Relaxed surfaces of Sc5Ru4Au (P4/mmm)

Miller indices refer to the conventional cell with roughly a = 3.2 Å, c = 15.9 Å. A slab's termination, or an adsorbate's site, needn't be the most stable one. Unless it was free, the lattice is the bulk crystal's, which may come from another functional.

A (001) slab with Sc beyond the crystal's formula (AuRu4Sc6), relaxed in PBEsol:
11
Lattice="3.2036 0 0 0 3.2036 0 0 0 30.8881" pbc="T T F"
Sc 0 0 7.529
Ru 1.602 1.602 8.922
Sc 0 0 10.58
Ru 1.602 1.602 12.191
Sc 0 0 13.653
Au 1.602 1.602 15.444
Sc 0 0 17.235
Ru 1.602 1.602 18.697
Sc 0 0 20.308
Ru 1.602 1.602 21.966
Sc 0 0 23.359

A (001) slab with Ru2Sc3 beyond the crystal's formula (AuRu6Sc8), relaxed in PBEsol:
15
Lattice="3.2036 0 0 0 3.2036 0 0 0 37.1176" pbc="T T F"
Sc 0 0 7.522
Ru 1.602 1.602 8.901
Sc 0 0 10.587
Ru 1.602 1.602 12.141
Sc 0 0 13.686
Ru 1.602 1.602 15.328
Sc 0 0 16.766
Au 1.602 1.602 18.559
Sc 0 0 20.352
Ru 1.602 1.602 21.789
Sc 0 0 23.431
Ru 1.602 1.602 24.977
Sc 0 0 26.53
Ru 1.602 1.602 28.217
Sc 0 0 29.595

A (001) slab with Ru4Sc5 beyond the crystal's formula (AuRu8Sc10), relaxed in PBEsol:
19
Lattice="3.2036 0 0 0 3.2036 0 0 0 43.2812" pbc="T T F"
Sc 0 0 7.464
Ru 1.602 1.602 8.835
Sc 0 0 10.533
Ru 1.602 1.602 12.069
Sc 0 0 13.65
Ru 1.602 1.602 15.238
Sc 0 0 16.764
Ru 1.602 1.602 18.416
Sc 0 0 19.846
Au 1.602 1.602 21.641
Sc 0 0 23.435
Ru 1.602 1.602 24.865
Sc 0 0 26.518
Ru 1.602 1.602 28.043
Sc 0 0 29.631
Ru 1.602 1.602 31.213
Sc 0 0 32.748
Ru 1.602 1.602 34.446
Sc 0 0 35.817

A (001) slab with AuRu2Sc4 beyond the crystal's formula (Au2Ru6Sc9), relaxed in PBEsol:
17
Lattice="3.2036 0 0 0 3.2036 0 0 0 40.6466" pbc="T T F"
Sc 0 0 7.492
Ru 1.602 1.602 8.936
Sc 0 0 10.533
Au 1.602 1.602 12.309
Sc 0 0 14.122
Ru 1.602 1.602 15.56
Sc 0 0 17.21
Ru 1.602 1.602 18.738
Sc 0 0 20.323
Ru 1.602 1.602 21.908
Sc 0 0 23.437
Ru 1.602 1.602 25.087
Sc 0 0 26.524
Au 1.602 1.602 28.338
Sc 0 0 30.114
Ru 1.602 1.602 31.71
Sc 0 0 33.155

A (001) slab with Au2Sc beyond the crystal's formula (Au3Ru4Sc6), relaxed in PBEsol:
13
Lattice="3.2036 0 0 0 3.2036 0 0 0 34.0582" pbc="T T F"
Au 1.602 1.602 7.395
Sc 0 0 9.088
Ru 1.602 1.602 10.597
Sc 0 0 12.169
Ru 1.602 1.602 13.797
Sc 0 0 15.24
Au 1.602 1.602 17.029
Sc 0 0 18.818
Ru 1.602 1.602 20.261
Sc 0 0 21.889
Ru 1.602 1.602 23.461
Sc 0 0 24.971
Au 1.602 1.602 26.663
